Relaxed structures: I4/mmm NbPd3(101) on Pm-3m FeNi3(110)

3 cells of NbPd3(101) on 3 of FeNi3(110), with [11-1] along [1-10]; the film is strained by +2.2% and −1.9% in the plane and +0.2% along its normal. The learned potential PET-MAD placed the film on the substrate, for up to three pairs of terminations. DFT then relaxed up to 6 Å on each side of the interface, with the rest of the substrate held and the rest of the film rigid, and the same atoms of each slab alone.

The interface (15 Fe, 12 Nb, 45 Ni and 36 Pd atoms), relaxed in r2SCAN+rVV10:
108
Lattice="0 4.9563 0 -10.5138 0 0 0 0 40.32" pbc="T T F"
Ni -8.761 1.239 7.441
Ni -5.257 1.239 7.441
Ni -1.752 1.239 7.441
Ni -8.761 3.717 7.441
Ni -5.257 3.717 7.441
Ni -1.752 3.717 7.441
Fe -7.009 0 8.681
Fe -3.505 0 8.681
Fe 0 0 8.681
Ni -7.009 2.478 8.681
Ni -3.505 2.478 8.681
Ni 0 2.478 8.681
Ni -8.761 1.239 9.92
Ni -5.257 1.239 9.92
Ni -1.752 1.239 9.92
Ni -8.761 3.717 9.92
Ni -5.257 3.717 9.92
Ni -1.752 3.717 9.92
Ni -7.009 0 11.159
Ni -3.505 0 11.159
Ni 0 0 11.159
Fe -7.009 2.478 11.159
Fe -3.505 2.478 11.159
Fe 0 2.478 11.159
Ni -8.761 1.239 12.398
Ni -5.257 1.239 12.398
Ni -1.752 1.239 12.398
Ni -8.761 3.717 12.398
Ni -5.257 3.717 12.398
Ni -1.752 3.717 12.398
Fe -10.507 0.008 13.64
Fe -7.007 0.007 13.629
Ni -10.512 2.484 13.634
Ni -3.504 2.488 13.629
Fe -3.504 0.008 13.663
Ni -7.002 2.488 13.651
Ni -8.745 1.258 14.877
Ni -5.253 1.253 14.861
Ni -1.755 1.251 14.868
Ni -8.753 3.728 14.864
Ni -5.255 3.741 14.895
Ni -1.745 3.735 14.877
Ni -10.509 0.029 16.1
Ni -7.005 0.031 16.077
Fe -10.507 2.494 16.108
Fe -3.524 2.503 16.088
Ni -3.488 0.011 16.171
Fe -6.963 2.527 16.187
Ni -5.278 1.241 17.327
Ni -1.778 1.271 17.339
Ni -8.758 3.795 17.314
Ni -8.737 1.335 17.364
Ni -1.719 3.706 17.36
Ni -5.221 3.821 17.465
Fe -7.104 0.079 18.493
Fe -0.024 0.179 18.536
Ni -3.613 2.382 18.462
Ni -10.435 2.577 18.555
Ni -6.909 2.615 18.704
Fe -3.151 4.83 18.863
Nb -5.292 0.89 19.943
Nb -1.85 2.27 19.975
Nb -8.87 3.841 20.006
Pd -7.949 1.398 20.691
Pd -4.346 3.308 20.732
Pd -0.945 4.734 20.807
Pd -6.806 3.961 21.558
Pd -3.313 0.733 21.7
Pd -10.349 2.264 21.668
Pd -5.815 1.574 22.524
Pd -9.309 4.827 22.542
Pd -2.314 3.211 22.579
Nb -1.254 0.753 23.439
Nb -8.257 2.405 23.384
Nb -4.776 4.049 23.425
Pd -3.73 1.602 24.295
Pd -0.207 3.251 24.287
Pd -7.211 4.896 24.256
Pd -9.672 0.8 25.166
Pd -6.191 2.447 25.164
Pd -2.681 4.105 25.176
Pd -1.633 1.643 26.028
Pd -8.642 3.296 26.028
Pd -5.137 4.948 26.028
Nb -7.593 0.835 26.905
Nb -4.088 2.487 26.905
Nb -0.584 4.139 26.905
Pd -3.041 0.025 27.783
Pd -10.05 1.677 27.783
Pd -6.545 3.329 27.783
Pd -5.506 0.879 28.632
Pd -2.001 2.531 28.632
Pd -9.01 4.183 28.632
Pd -0.957 0.061 29.483
Pd -7.966 1.713 29.483
Pd -4.462 3.365 29.483
Nb -3.409 0.916 30.484
Nb -10.418 2.568 30.484
Nb -6.913 4.22 30.484
Pd -9.383 0.131 31.214
Pd -5.879 1.784 31.214
Pd -2.374 3.436 31.214
Pd -1.313 0.975 32.118
Pd -8.322 2.627 32.118
Pd -4.817 4.279 32.118
Pd -7.29 0.141 32.859
Pd -3.785 1.793 32.859
Pd -0.28 3.445 32.859

The strained slab of I4/mmm NbPd3(101) alone (12 Nb and 36 Pd atoms), relaxed in r2SCAN+rVV10:
48
Lattice="0 4.9563 0 -10.5138 0 0 0 0 25.92" pbc="T T F"
Nb -5.398 0.769 6.605
Nb -1.893 2.421 6.605
Nb -8.902 4.073 6.605
Pd -7.85 1.511 7.119
Pd -4.345 3.163 7.119
Pd -0.841 4.815 7.119
Pd -3.289 0.689 8.067
Pd -10.299 2.341 8.067
Pd -6.794 3.994 8.067
Pd -5.79 1.593 8.992
Pd -2.285 3.245 8.992
Pd -9.295 4.897 8.992
Nb -1.244 0.782 9.875
Nb -8.253 2.434 9.875
Nb -4.748 4.086 9.875
Pd -3.702 1.641 10.727
Pd -0.197 3.293 10.727
Pd -7.206 4.946 10.727
Pd -9.67 0.84 11.607
Pd -6.165 2.492 11.607
Pd -2.661 4.144 11.607
Pd -5.122 0.034 12.471
Pd -1.618 1.686 12.471
Pd -8.627 3.338 12.471
Nb -7.578 0.878 13.348
Nb -4.073 2.53 13.348
Nb -0.569 4.182 13.348
Pd -3.026 0.068 14.226
Pd -10.035 1.72 14.226
Pd -6.53 3.372 14.226
Pd -5.491 0.921 15.075
Pd -1.986 2.574 15.075
Pd -8.995 4.226 15.075
Pd -0.942 0.104 15.926
Pd -7.951 1.756 15.926
Pd -4.447 3.408 15.926
Nb -3.394 0.959 16.927
Nb -10.403 2.611 16.927
Nb -6.898 4.263 16.927
Pd -9.368 0.174 17.657
Pd -5.864 1.826 17.657
Pd -2.359 3.478 17.657
Pd -1.298 1.018 18.561
Pd -8.307 2.67 18.561
Pd -4.803 4.322 18.561
Pd -7.274 0.184 19.302
Pd -3.77 1.836 19.302
Pd -0.265 3.488 19.302

The interface (15 Fe, 12 Nb, 45 Ni and 36 Pd atoms), relaxed in r2SCAN+rVV10:
108
Lattice="0 4.9563 0 -10.5138 0 0 0 0 40.32" pbc="T T F"
Ni -8.761 1.239 7.458
Ni -5.257 1.239 7.458
Ni -1.752 1.239 7.458
Ni -8.761 3.717 7.458
Ni -5.257 3.717 7.458
Ni -1.752 3.717 7.458
Fe -7.009 0 8.697
Fe -3.505 0 8.697
Fe 0 0 8.697
Ni -7.009 2.478 8.697
Ni -3.505 2.478 8.697
Ni 0 2.478 8.697
Ni -8.761 1.239 9.936
Ni -5.257 1.239 9.936
Ni -1.752 1.239 9.936
Ni -8.761 3.717 9.936
Ni -5.257 3.717 9.936
Ni -1.752 3.717 9.936
Ni -7.009 0 11.175
Ni -3.505 0 11.175
Ni 0 0 11.175
Fe -7.009 2.478 11.175
Fe -3.505 2.478 11.175
Fe 0 2.478 11.175
Ni -8.761 1.239 12.414
Ni -5.257 1.239 12.414
Ni -1.752 1.239 12.414
Ni -8.761 3.717 12.414
Ni -5.257 3.717 12.414
Ni -1.752 3.717 12.414
Ni -3.518 2.476 13.64
Ni -0.007 2.472 13.64
Fe -7.021 4.951 13.642
Ni -7.016 2.472 13.668
Fe -3.521 4.95 13.661
Fe -0.001 4.953 13.654
Ni -8.765 1.232 14.896
Ni -5.282 1.228 14.887
Ni -1.776 1.223 14.879
Ni -8.773 3.701 14.878
Ni -5.284 3.712 14.899
Ni -1.766 3.709 14.878
Fe -0.026 2.435 16.09
Fe -3.553 2.474 16.079
Ni -7.037 4.935 16.094
Ni -3.527 4.939 16.142
Ni -0.015 4.937 16.116
Fe -7.004 2.468 16.213
Ni -1.788 1.216 17.334
Ni -8.854 3.668 17.32
Ni -1.761 3.68 17.342
Ni -5.302 1.181 17.363
Ni -8.772 1.251 17.393
Ni -5.271 3.716 17.429
Ni -3.606 2.38 18.456
Ni -0.085 2.494 18.509
Fe -7.225 4.808 18.462
Fe -0.026 0.096 18.613
Fe -3.309 4.753 18.673
Ni -6.867 2.36 18.817
Pd -5.381 0.366 19.892
Pd -1.889 1.574 19.95
Pd -8.902 3.501 19.919
Nb -7.994 1.02 20.676
Nb -4.443 2.711 20.684
Nb -1.012 4.061 20.666
Pd -6.82 3.474 21.52
Pd -3.382 0.083 21.614
Pd -10.361 1.702 21.57
Pd -5.841 0.973 22.479
Pd -2.366 2.541 22.5
Pd -9.337 4.21 22.485
Pd -1.299 0.116 23.331
Pd -8.294 1.8 23.335
Pd -4.816 3.458 23.354
Nb -3.761 0.984 24.228
Nb -0.246 2.637 24.198
Nb -7.264 4.299 24.199
Pd -9.718 0.177 25.074
Pd -6.218 1.83 25.087
Pd -2.711 3.479 25.084
Pd -1.669 1.027 25.952
Pd -8.678 2.679 25.952
Pd -5.173 4.331 25.952
Pd -7.638 0.218 26.83
Pd -4.133 1.87 26.83
Pd -0.629 3.522 26.83
Nb -10.094 1.062 27.707
Nb -6.589 2.714 27.707
Nb -3.084 4.366 27.707
Pd -5.548 0.274 28.578
Pd -2.043 1.927 28.578
Pd -9.052 3.579 28.578
Pd -8.015 1.111 29.424
Pd -4.51 2.763 29.424
Pd -1.006 4.415 29.424
Pd -3.458 0.295 30.278
Pd -10.467 1.947 30.278
Pd -6.963 3.599 30.278
Nb -5.925 1.16 31.24
Nb -2.42 2.812 31.24
Nb -9.429 4.464 31.24
Pd -1.354 0.333 32.011
Pd -8.363 1.985 32.011
Pd -4.859 3.637 32.011
Pd -3.873 1.208 32.864
Pd -0.368 2.86 32.864
Pd -7.378 4.512 32.864

The strained slab of I4/mmm NbPd3(101) alone (12 Nb and 36 Pd atoms), relaxed in r2SCAN+rVV10:
48
Lattice="0 4.9563 0 -10.5138 0 0 0 0 26.88" pbc="T T F"
Pd -2.075 1.647 6.953
Pd -9.084 3.3 6.953
Pd -5.579 4.951 6.953
Nb -7.98 0.735 7.885
Nb -4.476 2.387 7.885
Nb -0.971 4.04 7.885
Pd -10.419 1.511 8.551
Pd -6.915 3.162 8.551
Pd -3.41 4.814 8.551
Pd -5.877 0.743 9.533
Pd -2.372 2.396 9.533
Pd -9.382 4.048 9.533
Pd -8.36 1.605 10.39
Pd -4.856 3.257 10.39
Pd -1.351 4.909 10.39
Nb -3.805 0.799 11.292
Nb -0.301 2.451 11.292
Nb -7.31 4.103 11.292
Pd -9.771 0.001 12.144
Pd -6.266 1.653 12.144
Pd -2.762 3.305 12.144
Pd -1.72 0.854 13.013
Pd -8.729 2.506 13.013
Pd -5.225 4.158 13.013
Pd -7.689 0.045 13.891
Pd -4.185 1.697 13.891
Pd -0.68 3.349 13.891
Nb -10.145 0.888 14.768
Nb -6.64 2.54 14.768
Nb -3.136 4.192 14.768
Pd -5.599 0.101 15.639
Pd -2.094 1.753 15.639
Pd -9.104 3.405 15.639
Pd -8.066 0.938 16.486
Pd -4.562 2.59 16.486
Pd -1.057 4.242 16.486
Pd -3.509 0.122 17.339
Pd -0.005 1.774 17.339
Pd -7.014 3.426 17.339
Nb -5.976 0.986 18.301
Nb -2.471 2.639 18.301
Nb -9.481 4.29 18.301
Pd -1.405 0.159 19.072
Pd -8.415 1.811 19.072
Pd -4.91 3.463 19.072
Pd -3.924 1.034 19.925
Pd -0.42 2.687 19.925
Pd -7.429 4.339 19.925

The interface (15 Fe, 12 Nb, 45 Ni and 36 Pd atoms), relaxed in r2SCAN+rVV10:
108
Lattice="0 4.9563 0 -10.5138 0 0 0 0 40.32" pbc="T T F"
Ni -7.009 0 7.448
Ni -3.505 0 7.448
Ni 0 0 7.448
Fe -7.009 2.478 7.448
Fe -3.505 2.478 7.448
Fe 0 2.478 7.448
Ni -8.761 1.239 8.687
Ni -5.257 1.239 8.687
Ni -1.752 1.239 8.687
Ni -8.761 3.717 8.687
Ni -5.257 3.717 8.687
Ni -1.752 3.717 8.687
Fe -7.009 0 9.926
Fe -3.505 0 9.926
Fe 0 0 9.926
Ni -7.009 2.478 9.926
Ni -3.505 2.478 9.926
Ni 0 2.478 9.926
Ni -8.761 1.239 11.165
Ni -5.257 1.239 11.165
Ni -1.752 1.239 11.165
Ni -8.761 3.717 11.165
Ni -5.257 3.717 11.165
Ni -1.752 3.717 11.165
Ni -7.009 0 12.404
Ni -3.505 0 12.404
Ni 0 0 12.404
Fe -7.009 2.478 12.404
Fe -3.505 2.478 12.404
Fe 0 2.478 12.404
Ni -8.762 1.245 13.644
Ni -5.245 1.244 13.645
Ni -1.762 1.246 13.636
Ni -8.762 3.728 13.626
Ni -5.25 3.718 13.64
Ni -1.757 3.726 13.657
Ni -0.014 2.498 14.849
Fe -6.982 0.011 14.895
Fe -3.51 0.002 14.882
Fe -0.02 0.025 14.914
Ni -6.997 2.487 14.863
Ni -3.496 2.496 14.913
Ni -8.748 1.252 16.107
Ni -5.239 1.263 16.128
Ni -1.784 1.264 16.099
Ni -8.768 3.739 16.054
Ni -5.235 3.721 16.132
Ni -1.748 3.757 16.189
Fe -0.013 2.451 17.241
Fe -7.061 2.477 17.302
Ni -7.035 4.931 17.33
Ni -10.442 0.084 17.412
Ni -3.503 0.067 17.362
Fe -3.484 2.592 17.56
Ni -8.91 3.541 18.437
Ni -1.768 1.271 18.512
Ni -5.334 1.426 18.536
Ni -5.304 3.904 18.595
Ni -1.482 3.816 18.761
Ni -8.304 1.058 19.044
Nb -3.552 0.047 19.912
Nb -10.49 1.87 19.932
Nb -7.151 3.237 19.996
Pd -2.613 2.526 20.665
Pd -9.608 4.312 20.744
Pd -6.158 0.761 20.762
Pd -1.531 0.071 21.563
Pd -5.045 3.295 21.567
Pd -8.542 1.713 21.711
Pd -4.017 0.908 22.485
Pd -0.519 2.608 22.5
Pd -7.533 4.214 22.553
Nb -2.979 3.432 23.346
Nb -9.999 0.117 23.42
Nb -6.455 1.783 23.389
Pd -1.926 0.97 24.228
Pd -5.42 4.274 24.241
Pd -8.95 2.632 24.276
Pd -7.893 0.18 25.142
Pd -4.382 1.825 25.131
Pd -0.905 3.474 25.134
Pd -10.358 1.019 25.998
Pd -6.854 2.671 25.998
Pd -3.349 4.324 25.998
Nb -5.805 0.211 26.875
Nb -2.3 1.863 26.875
Nb -9.309 3.515 26.875
Pd -8.262 1.053 27.752
Pd -4.757 2.705 27.752
Pd -1.252 4.357 27.752
Pd -3.718 0.254 28.602
Pd -0.213 1.907 28.602
Pd -7.222 3.559 28.602
Pd -6.178 1.089 29.453
Pd -2.674 2.741 29.453
Pd -9.683 4.393 29.453
Nb -1.621 0.292 30.454
Nb -8.63 1.944 30.454
Nb -5.125 3.596 30.454
Pd -4.091 1.159 31.183
Pd -0.586 2.811 31.183
Pd -7.595 4.463 31.183
Pd -10.038 0.351 32.088
Pd -6.534 2.003 32.088
Pd -3.029 3.655 32.088
Pd -1.997 1.169 32.829
Pd -9.006 2.821 32.829
Pd -5.501 4.473 32.829
